Relaxed structures from a DFT study of interstitial B at the Frank partial of interstitial type in Si (Fd-3m)

They can include metastable forms and reference structures, such as a clean host or a free molecule. Learned potentials proposed many of the starting structures, and made any amorphous part.

The defect in the dipole's cell (BSi624, net moment 1 μB), relaxed in r2SCAN:
625
Lattice="20.0514 -20.3168 -0.0005 20.2121 20.3168 -0.0013 0 0 15.3992" pbc="T T T"
Si 25.355 -12.397 0.019
Si 18.652 -9.756 0.02
Si 14.122 -9.159 0.006
Si 20.903 -9.005 0.037
Si 14.141 -6.767 0.042
Si 27.869 0.553 0.002
Si 23.335 5.918 0.045
Si 25.567 6.8 0.015
Si 18.801 9.019 0.031
Si 21.049 9.773 0.009
Si 14.337 12.39 0.02
Si 25.371 -10.055 0.052
Si 27.657 -9.531 0.094
Si 27.652 -7.15 0.104
Si 20.937 -6.651 0.072
Si 29.916 -6.567 0.108
Si 23.22 -5.958 0.089
Si 16.377 -5.895 0.064
Si 29.929 -4.17 0.141
Si 23.286 -3.573 0.124
Si 16.394 -3.516 0.111
Si 25.585 -2.856 0.145
Si 11.805 -2.81 0.118
Si 18.675 -2.736 0.116
Si 21.049 2.752 0.104
Si 23.326 3.537 0.085
Si 16.458 3.6 0.126
Si 16.5 5.975 0.089
Si 9.778 6.557 0.125
Si 18.778 6.667 0.065
Si 12.043 7.135 0.11
Si 12.04 9.516 0.092
Si 14.325 10.047 0.053
Si 18.731 -0.364 0.174
Si 25.65 -0.407 0.223
Si 21.012 0.379 0.164
Si 14.17 2.891 0.158
Si 9.758 4.161 0.172
Si 14.182 0.471 0.271
Si 11.919 -0.295 0.424
B 29.591 0.349 1.028
Si 8.298 -1.336 1.476
Si 6.01 -1.134 1.604
Si 33.653 -1.113 1.671
Si 5.945 1.126 1.661
Si 33.405 1.145 1.652
Si 3.833 1.956 1.75
Si 22.08 18.352 1.742
Si 19.716 -19.148 1.769
Si 6.387 -4.762 1.842
Si 8.506 -3.631 1.841
Si 35.782 -1.929 1.758
Si 37.773 1.974 1.761
Si 22.127 16.011 1.838
Si 19.932 19.159 1.766
Si 24.114 -16.062 1.876
Si 17.55 -15.999 1.853
Si 19.747 -15.205 1.866
Si 26.441 -13.254 1.942
Si 13.083 -13.181 1.879
Si 19.751 -12.873 1.904
Si 15.266 -12.219 1.899
Si 21.987 -12.143 1.921
Si 15.28 -9.864 1.93
Si 10.813 -9.568 1.894
Si 17.508 -9.011 1.948
Si 10.861 -7.189 1.889
Si 33.327 -4.754 1.914
Si 35.611 -4.239 1.877
Si 31.075 1.397 1.91
Si 31.184 3.724 1.902
Si 6.359 4.738 1.9
Si 33.31 4.813 1.863
Si 26.73 6.05 1.94
Si 28.847 7.219 1.891
Si 22.198 9.034 1.935
Si 28.892 9.599 1.89
Si 24.424 9.897 1.913
Si 17.706 12.152 1.918
Si 24.432 12.253 1.883
Si 19.939 12.886 1.896
Si 13.254 13.24 1.949
Si 26.615 13.229 1.865
Si 19.933 15.218 1.859
Si 28.741 -10.448 2.023
Si 22.015 -9.807 1.958
Si 24.292 -9.179 1.979
Si 31.001 -7.504 2.025
Si 24.325 -6.813 2.009
Si 17.53 -6.65 1.984
Si 26.607 -6.193 2.031
Si 12.984 -6.028 1.97
Si 19.793 -5.876 1.999
Si 12.975 -3.592 2.032
Si 19.834 -3.512 2.034
Si 22.126 -2.781 2.045
Si 15.237 -2.735 2.042
Si 24.491 2.756 2.011
Si 19.894 3.529 2.026
Si 26.75 3.61 1.964
Si 19.922 5.893 1.991
Si 13.111 6.202 2.038
Si 22.184 6.672 1.968
Si 15.391 6.821 2.011
Si 8.694 7.49 2.036
Si 15.413 9.183 1.979
Si 17.687 9.816 1.953
Si 10.956 10.434 2.019
Si 26.67 -3.781 2.065
Si 22.175 -0.405 2.085
Si 17.586 0.421 2.106
Si 24.458 0.359 2.117
Si 17.605 2.797 2.052
Si 10.793 3.154 2.131
Si 13.073 3.796 2.073
Si 28.973 -3.206 2.156
Si 15.316 -0.34 2.167
Si 10.876 0.718 2.424
Si 29.236 -0.827 2.579
Si 8.822 -0.064 3.339
Si 34.555 1.916 3.549
Si 5.03 -1.923 3.55
Si 7.144 1.597 3.582
Si 20.739 -18.343 3.695
Si 32.685 -1.628 3.707
Si 2.874 -1.156 3.656
Si 36.813 -1.144 3.682
Si 2.829 1.156 3.673
Si 36.735 1.171 3.662
Si 18.906 18.36 3.688
Si 20.825 -16.001 3.786
Si 23.043 -15.264 3.803
Si 16.457 -15.235 3.784
Si 16.427 -12.91 3.818
Si 23.077 -12.95 3.843
Si 18.641 -12.1 3.832
Si 11.959 -10.22 3.824
Si 9.711 -6.535 3.803
Si 5.181 -4.212 3.757
Si 9.73 -4.145 3.788
Si 31.062 0.021 3.792
Si 7.442 3.881 3.821
Si 29.956 4.212 3.828
Si 34.5 4.216 3.771
Si 29.982 6.594 3.828
Si 32.125 7.734 3.812
Si 25.583 9.186 3.838
Si 27.742 10.257 3.814
Si 21.051 12.114 3.822
Si 27.787 12.621 3.794
Si 23.263 12.926 3.803
Si 16.615 12.957 3.839
Si 23.224 15.247 3.767
Si 16.641 15.273 3.8
Si 18.854 16.015 3.779
Si 25.357 -12.393 3.868
Si 25.376 -10.05 3.901
Si 18.653 -9.758 3.869
Si 27.662 -9.522 3.943
Si 14.122 -9.157 3.858
Si 20.903 -9.008 3.886
Si 14.142 -6.766 3.892
Si 20.934 -6.655 3.92
Si 23.216 -5.966 3.935
Si 16.378 -5.895 3.913
Si 32.276 -3.899 3.857
Si 27.925 2.822 3.903
Si 23.331 3.534 3.932
Si 23.337 5.915 3.894
Si 16.499 5.976 3.937
Si 18.778 6.668 3.913
Si 25.57 6.793 3.863
Si 18.801 9.019 3.88
Si 12.041 9.516 3.942
Si 21.048 9.773 3.857
Si 14.326 10.044 3.904
Si 14.34 12.386 3.873
Si 27.667 -7.139 3.955
Si 29.942 -6.591 3.984
Si 29.967 -4.21 4.04
Si 23.27 -3.588 3.966
Si 16.394 -3.515 3.959
Si 25.56 -2.878 3.987
Si 11.804 -2.811 3.967
Si 18.676 -2.736 3.962
Si 18.735 -0.364 4.019
Si 21.018 0.378 4.003
Si 21.052 2.751 3.951
Si 14.17 2.891 4.006
Si 16.457 3.6 3.974
Si 9.757 4.16 4.022
Si 9.777 6.556 3.975
Si 12.043 7.135 3.959
Si 25.601 -0.455 4.059
Si 14.18 0.471 4.118
Si 27.898 0.291 4.178
Si 11.917 -0.295 4.272
Si 8.295 -1.335 5.326
Si 6.007 -1.134 5.452
Si 5.939 1.127 5.511
Si 19.714 -19.145 5.61
Si 33.837 -1.117 5.625
Si 33.77 1.148 5.557
Si 31.505 1.383 5.609
Si 3.826 1.955 5.601
Si 37.771 1.977 5.598
Si 22.073 18.356 5.588
Si 19.922 19.16 5.613
Si 24.113 -16.063 5.725
Si 17.554 -15.997 5.703
Si 19.75 -15.205 5.716
Si 13.09 -13.198 5.73
Si 15.27 -12.225 5.748
Si 10.811 -9.564 5.747
Si 10.86 -7.186 5.739
Si 6.386 -4.761 5.691
Si 35.643 -4.26 5.739
Si 8.505 -3.63 5.69
Si 35.921 -1.965 5.656
Si 31.198 3.685 5.72
Si 6.358 4.738 5.749
Si 33.319 4.793 5.711
Si 28.886 9.613 5.745
Si 24.432 12.253 5.73
Si 19.939 12.886 5.744
Si 26.615 13.23 5.714
Si 19.933 15.217 5.707
Si 22.125 16.015 5.685
Si 26.44 -13.254 5.792
Si 19.753 -12.873 5.753
Si 21.988 -12.145 5.77
Si 15.28 -9.868 5.779
Si 22.014 -9.808 5.807
Si 24.29 -9.181 5.828
Si 17.508 -9.014 5.797
Si 17.528 -6.652 5.833
Si 12.983 -6.027 5.82
Si 19.791 -5.878 5.847
Si 33.352 -4.757 5.772
Si 26.745 3.608 5.823
Si 19.921 5.893 5.838
Si 26.723 6.051 5.792
Si 22.183 6.672 5.815
Si 28.831 7.238 5.753
Si 22.197 9.034 5.783
Si 15.414 9.181 5.829
Si 17.686 9.817 5.802
Si 24.424 9.896 5.759
Si 17.706 12.153 5.767
Si 13.266 13.237 5.805
Si 28.743 -10.446 5.871
Si 31.016 -7.521 5.89
Si 24.318 -6.817 5.858
Si 26.6 -6.199 5.88
Si 26.643 -3.789 5.909
Si 12.974 -3.591 5.881
Si 19.828 -3.515 5.882
Si 22.119 -2.785 5.891
Si 15.236 -2.735 5.89
Si 22.162 -0.408 5.932
Si 17.582 0.42 5.949
Si 17.604 2.796 5.899
Si 24.486 2.751 5.861
Si 19.892 3.529 5.872
Si 13.073 3.794 5.922
Si 13.111 6.2 5.887
Si 15.391 6.819 5.86
Si 8.694 7.491 5.885
Si 10.963 10.423 5.877
Si 28.924 -3.15 5.965
Si 15.313 -0.341 6.013
Si 24.441 0.352 5.96
Si 10.792 3.153 5.981
Si 28.856 -0.696 6.221
Si 10.876 0.717 6.275
Si 8.82 -0.063 7.188
Si 30.853 0.043 7.343
Si 5.026 -1.921 7.399
Si 7.139 1.596 7.432
Si 20.726 -18.344 7.549
Si 32.554 -1.599 7.487
Si 2.869 -1.157 7.506
Si 2.818 1.156 7.525
Si 34.709 1.952 7.491
Si 20.824 -16.002 7.637
Si 16.472 -15.221 7.637
Si 5.18 -4.21 7.606
Si 9.73 -4.143 7.638
Si 36.884 -1.144 7.579
Si 36.847 1.169 7.557
Si 34.519 4.242 7.631
Si 27.785 12.626 7.646
Si 23.26 12.931 7.648
Si 23.223 15.251 7.614
Si 18.867 16.008 7.637
Si 18.959 18.35 7.568
Si 23.043 -15.266 7.653
Si 23.076 -12.952 7.693
Si 16.437 -12.9 7.67
Si 25.356 -12.395 7.717
Si 18.648 -12.095 7.683
Si 11.959 -10.226 7.671
Si 18.654 -9.755 7.719
Si 14.121 -9.161 7.706
Si 20.902 -9.008 7.735
Si 14.14 -6.769 7.741
Si 9.71 -6.533 7.654
Si 32.263 -3.888 7.684
Si 7.441 3.88 7.671
Si 29.964 4.184 7.655
Si 23.331 5.915 7.743
Si 29.986 6.574 7.662
Si 25.563 6.796 7.712
Si 32.125 7.726 7.655
Si 18.8 9.019 7.728
Si 25.58 9.19 7.687
Si 21.046 9.774 7.704
Si 27.738 10.263 7.669
Si 21.051 12.115 7.671
Si 14.346 12.383 7.728
Si 16.623 12.949 7.698
Si 16.654 15.262 7.665
Si 25.375 -10.052 7.75
Si 27.66 -9.526 7.791
Si 27.66 -7.143 7.802
Si 20.93 -6.657 7.769
Si 29.926 -6.57 7.815
Si 23.209 -5.97 7.784
Si 16.375 -5.897 7.762
Si 23.253 -3.593 7.816
Si 16.391 -3.517 7.808
Si 25.539 -2.883 7.837
Si 11.805 -2.81 7.817
Si 18.669 -2.738 7.81
Si 20.997 0.378 7.846
Si 21.043 2.751 7.799
Si 27.898 2.835 7.769
Si 23.321 3.533 7.779
Si 16.456 3.598 7.822
Si 16.499 5.973 7.786
Si 9.777 6.554 7.824
Si 18.776 6.668 7.761
Si 12.044 7.128 7.811
Si 12.044 9.506 7.796
Si 14.328 10.042 7.756
Si 29.948 -4.173 7.852
Si 25.53 -0.458 7.931
Si 18.721 -0.366 7.864
Si 14.169 2.89 7.855
Si 9.755 4.158 7.871
Si 27.791 0.309 8.041
Si 14.182 0.47 7.968
Si 11.918 -0.296 8.122
Si 8.293 -1.333 9.174
Si 6.004 -1.134 9.303
Si 31.382 1.346 9.278
Si 33.732 -1.117 9.416
Si 5.934 1.126 9.363
Si 33.669 1.146 9.356
Si 19.744 -19.146 9.493
Si 6.385 -4.758 9.541
Si 8.504 -3.628 9.54
Si 35.842 -1.951 9.48
Si 3.819 1.954 9.454
Si 37.811 1.982 9.5
Si 22.133 16.01 9.541
Si 22.098 18.351 9.453
Si 19.955 19.16 9.487
Si 24.111 -16.064 9.576
Si 17.561 -15.993 9.558
Si 19.754 -15.203 9.568
Si 26.439 -13.256 9.641
Si 13.083 -13.203 9.577
Si 19.754 -12.872 9.605
Si 15.265 -12.228 9.596
Si 21.988 -12.145 9.621
Si 15.276 -9.871 9.629
Si 10.813 -9.568 9.594
Si 17.504 -9.017 9.646
Si 10.861 -7.188 9.588
Si 33.333 -4.745 9.613
Si 35.627 -4.254 9.582
Si 31.188 3.656 9.554
Si 6.357 4.736 9.599
Si 33.306 4.787 9.559
Si 26.715 6.063 9.64
Si 28.839 7.223 9.594
Si 22.194 9.038 9.631
Si 28.889 9.602 9.59
Si 24.415 9.912 9.6
Si 17.712 12.147 9.623
Si 24.427 12.264 9.575
Si 19.944 12.882 9.598
Si 13.256 13.245 9.647
Si 26.612 13.235 9.565
Si 19.941 15.213 9.564
Si 28.741 -10.449 9.72
Si 22.011 -9.81 9.657
Si 24.287 -9.186 9.677
Si 31.005 -7.512 9.724
Si 24.31 -6.823 9.707
Si 17.523 -6.656 9.683
Si 26.59 -6.208 9.728
Si 12.984 -6.028 9.67
Si 19.785 -5.883 9.697
Si 12.975 -3.592 9.732
Si 19.818 -3.519 9.733
Si 22.103 -2.789 9.742
Si 15.238 -2.736 9.742
Si 17.6 2.796 9.749
Si 24.465 2.753 9.712
Si 19.886 3.529 9.721
Si 26.723 3.624 9.677
Si 19.917 5.894 9.688
Si 13.112 6.197 9.739
Si 22.176 6.675 9.663
Si 15.393 6.816 9.711
Si 8.693 7.489 9.734
Si 15.416 9.177 9.68
Si 17.689 9.812 9.655
Si 10.958 10.428 9.718
Si 26.626 -3.8 9.751
Si 28.905 -3.161 9.792
Si 22.114 -0.411 9.782
Si 17.586 0.42 9.804
Si 24.367 0.353 9.812
Si 10.793 3.153 9.83
Si 13.074 3.792 9.773
Si 15.316 -0.341 9.865
Si 28.84 -0.712 9.993
Si 10.877 0.716 10.124
Si 8.822 -0.064 11.037
Si 30.82 0.073 11.116
Si 5.037 -1.923 11.257
Si 32.51 -1.59 11.32
Si 7.143 1.597 11.279
Si 34.593 1.928 11.327
Si 20.74 -18.343 11.424
Si 2.883 -1.156 11.369
Si 36.834 -1.146 11.403
Si 2.83 1.156 11.39
Si 36.761 1.168 11.399
Si 18.922 18.354 11.404
Si 20.825 -16.001 11.491
Si 23.043 -15.266 11.505
Si 16.46 -15.23 11.485
Si 23.074 -12.953 11.544
Si 16.427 -12.908 11.519
Si 18.64 -12.101 11.533
Si 11.96 -10.227 11.52
Si 9.711 -6.532 11.502
Si 5.182 -4.212 11.46
Si 9.731 -4.143 11.487
Si 32.242 -3.884 11.529
Si 7.442 3.88 11.52
Si 29.966 4.163 11.498
Si 34.504 4.226 11.475
Si 29.994 6.559 11.506
Si 25.544 6.838 11.54
Si 32.124 7.725 11.503
Si 25.571 9.217 11.524
Si 27.741 10.263 11.512
Si 21.053 12.112 11.526
Si 27.787 12.626 11.493
Si 23.264 12.925 11.505
Si 16.617 12.952 11.543
Si 23.226 15.246 11.471
Si 16.646 15.267 11.508
Si 18.859 16.01 11.483
Si 25.355 -12.398 11.567
Si 25.37 -10.056 11.6
Si 18.649 -9.76 11.568
Si 27.656 -9.532 11.64
Si 14.121 -9.161 11.556
Si 20.897 -9.014 11.585
Si 14.141 -6.769 11.592
Si 20.922 -6.663 11.619
Si 23.2 -5.979 11.634
Si 16.377 -5.897 11.613
Si 21.036 2.753 11.649
Si 27.879 2.843 11.603
Si 23.307 3.541 11.627
Si 23.325 5.924 11.59
Si 16.5 5.974 11.639
Si 18.778 6.667 11.615
Si 18.802 9.018 11.582
Si 12.041 9.514 11.642
Si 21.049 9.772 11.558
Si 14.326 10.041 11.601
Si 14.341 12.383 11.568
Si 27.65 -7.152 11.65
Si 29.918 -6.583 11.656
Si 29.928 -4.193 11.683
Si 23.24 -3.602 11.664
Si 16.393 -3.517 11.661
Si 25.522 -2.902 11.681
Si 11.806 -2.81 11.667
Si 18.674 -2.737 11.666
Si 25.478 -0.476 11.748
Si 18.725 -0.365 11.725
Si 27.713 0.29 11.748
Si 21.002 0.38 11.716
Si 14.17 2.89 11.707
Si 16.458 3.599 11.675
Si 9.757 4.159 11.721
Si 9.777 6.555 11.674
Si 12.043 7.133 11.659
Si 14.183 0.47 11.819
Si 11.92 -0.295 11.972
Si 8.303 -1.334 13.027
Si 6.016 -1.134 13.157
Si 33.706 -1.124 13.25
Si 5.951 1.126 13.215
Si 33.571 1.138 13.223
Si 31.259 1.291 13.161
Si 19.697 -19.147 13.338
Si 35.822 -1.946 13.321
Si 3.84 1.956 13.307
Si 37.746 1.973 13.343
Si 22.077 18.353 13.297
Si 19.927 19.159 13.325
Si 24.115 -16.061 13.427
Si 17.546 -16 13.407
Si 19.744 -15.209 13.419
Si 13.078 -13.211 13.425
Si 15.261 -12.231 13.446
Si 10.813 -9.563 13.441
Si 10.861 -7.185 13.437
Si 6.388 -4.762 13.393
Si 33.332 -4.758 13.445
Si 35.621 -4.251 13.426
Si 8.507 -3.63 13.39
Si 31.182 3.622 13.408
Si 6.36 4.738 13.449
Si 33.297 4.776 13.403
Si 28.848 7.229 13.433
Si 28.893 9.606 13.436
Si 24.432 12.254 13.433
Si 19.939 12.885 13.447
Si 26.616 13.229 13.416
Si 19.933 15.216 13.412
Si 22.126 16.011 13.39
Si 26.441 -13.254 13.492
Si 19.745 -12.878 13.455
Si 21.98 -12.153 13.472
Si 15.276 -9.873 13.478
Si 22.002 -9.82 13.508
Si 24.276 -9.2 13.528
Si 17.505 -9.016 13.497
Si 17.528 -6.653 13.535
Si 12.984 -6.027 13.519
Si 19.792 -5.878 13.55
Si 26.682 3.724 13.458
Si 19.921 5.893 13.541
Si 26.7 6.124 13.454
Si 22.181 6.674 13.519
Si 22.198 9.035 13.485
Si 15.413 9.183 13.529
Si 17.687 9.816 13.505
Si 24.424 9.898 13.462
Si 17.706 12.153 13.471
Si 13.254 13.237 13.488
Si 28.74 -10.447 13.57
Si 31 -7.506 13.574
Si 24.292 -6.842 13.557
Si 26.567 -6.242 13.58
Si 26.581 -3.848 13.601
Si 12.975 -3.591 13.582
Si 19.832 -3.513 13.588
Si 28.84 -3.231 13.61
Si 22.124 -2.78 13.601
Si 15.237 -2.735 13.593
Si 28.665 -0.815 13.613
Si 22.161 -0.401 13.646
Si 17.603 2.796 13.602
Si 24.467 2.769 13.55
Si 19.891 3.529 13.577
Si 13.074 3.795 13.623
Si 13.111 6.201 13.587
Si 15.392 6.82 13.561
Si 8.694 7.491 13.584
Si 10.957 10.433 13.568
Si 15.314 -0.341 13.717
Si 17.583 0.421 13.659
Si 24.437 0.365 13.688
Si 10.794 3.154 13.681
Si 10.881 0.718 13.974
Si 30.605 -0.239 14.82
Si 8.829 -0.065 14.89
Si 5.032 -1.923 15.101
Si 32.479 -1.645 15.132
Si 7.152 1.597 15.133
Si 2.876 -1.157 15.209
Si 36.818 -1.145 15.247
Si 2.828 1.155 15.226
Si 34.518 1.919 15.186
Si 20.737 -18.344 15.252
Si 20.824 -16.002 15.337
Si 16.45 -15.234 15.336
Si 5.181 -4.212 15.308
Si 9.732 -4.145 15.338
Si 36.707 1.168 15.257
Si 27.841 2.975 15.342
Si 29.976 4.183 15.346
Si 34.489 4.223 15.325
Si 32.126 7.732 15.35
Si 27.789 12.62 15.345
Si 23.225 15.247 15.318
Si 18.852 16.014 15.332
Si 18.909 18.358 15.252
Si 23.042 -15.265 15.354
Si 23.074 -12.952 15.393
Si 16.423 -12.909 15.369
Si 18.638 -12.1 15.383
Si 11.959 -10.221 15.368
Si 9.711 -6.535 15.353
Si 32.251 -3.93 15.37
Si 7.444 3.882 15.371
Si 29.999 6.57 15.355
Si 25.582 9.191 15.39
Si 27.744 10.256 15.364
Si 21.052 12.114 15.374
Si 23.263 12.926 15.354
Si 16.613 12.958 15.393
Si 16.637 15.275 15.357
